Relaxed surfaces of La4Zn2N (C2/m)

Miller indices refer to the conventional cell with roughly a = 12.9 Å, b = 3.9 Å, c = 8.8 Å, beta = 123.2°. A slab's termination, or an adsorbate's site, needn't be the most stable one. Unless it was free, the lattice is the bulk crystal's, which may come from another functional.

A (20-1) slab (16 La, 4 N and 8 Zn atoms), relaxed in r2SCAN:
28
Lattice="7.7173 0 0 -1.9477 7.5054 0 0 0 28.2725" pbc="T T F"
La 4.597 3.224 8.964
N 0.167 0.046 9.096
La 0.623 2.213 9.065
La -0.146 6.089 9.165
La 3.799 6.988 9.567
Zn 3.168 1.161 10.613
Zn 2.381 4.342 10.63
Zn 5.58 1.901 11.544
Zn 4.858 4.834 11.547
La 0.7 0.215 12.466
La -0.173 3.937 12.586
La 2.221 6.598 13.101
La 3.133 2.826 13.315
N -0.002 6.144 14.067
N 0.869 2.092 14.205
La 5.452 5.41 14.958
La 6.364 1.638 15.171
La 1.04 4.299 15.686
La 2.115 0.516 15.807
Zn 3.726 3.402 16.726
Zn 3.004 6.335 16.729
Zn 6.204 3.894 17.643
Zn 5.417 7.075 17.66
La 4.786 1.248 18.706
La 1.014 2.147 19.107
N 2.648 0.685 19.176
La 0.244 6.023 19.208
La 3.988 5.012 19.309

A (20-1) slab (8 La, 2 N and 4 Zn atoms), relaxed in r2SCAN with the first 5 atoms held:
14
Lattice="3.877 0 0 1.9385 7.4699 0 0 0 27.1014" pbc="T T F"
Zn 3.877 3.158 11.987
Zn 3.877 5.766 12.965
La 3.877 0.625 14.136
La 1.938 3.723 14.521
N 1.938 1.454 15.634
La 3.877 6.835 7.871
La 3.877 2.309 8.314
N 3.877 0.047 9.257
La 1.938 5.19 10.431
La 1.938 0.866 10.901
La 3.877 6.528 16.56
La 3.877 2.059 17.229
Zn 1.938 4.563 17.878
Zn 1.938 6.866 18.967

A (100) slab (12 La, 3 N and 6 Zn atoms), relaxed in r2SCAN:
21
Lattice="3.877 0 0 0 8.7225 0 0 0 29.7253" pbc="T T F"
La 0 5.805 7.903
Zn 0 0.143 8.434
La 1.938 2.807 8.484
N 1.938 5.198 9.324
La 1.938 7.532 10.487
Zn 0 1.455 10.672
La 0 4.616 11.075
La 1.938 2.044 13.196
Zn 1.938 5.41 13.518
La 0 7.912 14.079
N 0 1.581 14.863
La 0 3.973 15.646
Zn 1.938 6.474 16.208
La 1.938 1.118 16.529
La 0 7.269 18.651
Zn 0 1.706 19.053
La 1.938 4.352 19.238
N 1.938 6.687 20.401
La 1.938 0.355 21.241
Zn 0 3.019 21.291
La 0 6.079 21.822

A (11-2) slab (32 La, 8 N and 16 Zn atoms), relaxed in r2SCAN:
56
Lattice="9.4667 0 0 -0.0867 13.5301 0 0 0 27.065" pbc="T T F"
La 5.34 1.832 8.789
La 5.325 8.39 8.838
Zn 2.621 3.365 8.925
La 8.971 2.445 9.042
Zn 2.577 9.7 9.108
La 7.483 12.712 9.145
La 7.537 5.944 9.34
La 8.84 9.07 9.327
N 0.078 0.376 9.603
Zn 4.642 4.879 9.583
Zn 4.651 11.325 9.652
La 1.964 12.905 9.673
La 1.875 6.331 9.868
N 6.857 1.252 10.405
N 6.964 7.965 10.606
Zn -0.006 4.364 11.531
Zn 9.379 11.036 11.7
La 2.817 2.777 11.918
La 6.457 3.345 11.875
La 5.178 0.113 12.022
La 6.417 10.076 11.994
La 5.144 6.889 12.114
La 2.762 9.528 12.089
La 8.86 0.575 12.161
La 8.808 7.414 12.415
Zn 2.107 5.787 12.88
Zn 2.005 12.555 12.853
N 4.693 2.209 13.448
N 4.67 8.938 13.617
Zn 7.257 5.361 14.185
Zn 7.272 12.123 14.212
La 0.556 3.734 14.65
La 0.504 10.573 14.904
La 6.601 1.619 14.976
La 4.219 4.259 14.951
La 4.186 11.035 15.043
La 2.946 1.071 15.071
La 6.546 8.371 15.147
La 2.907 7.803 15.19
Zn 9.451 0.112 15.365
Zn 9.369 6.784 15.534
N 2.399 3.182 16.459
N 2.506 9.896 16.66
La 7.489 4.817 17.197
La 7.312 11.773 17.392
Zn 4.626 13.353 17.413
Zn 4.721 6.269 17.482
N 9.285 10.772 17.462
La 0.524 2.077 17.738
La 1.827 5.204 17.725
La 1.794 11.966 17.92
Zn 6.786 1.448 17.957
La 0.392 8.703 18.023
Zn 6.743 7.783 18.14
La 4.038 2.757 18.228
La 4.023 9.316 18.276
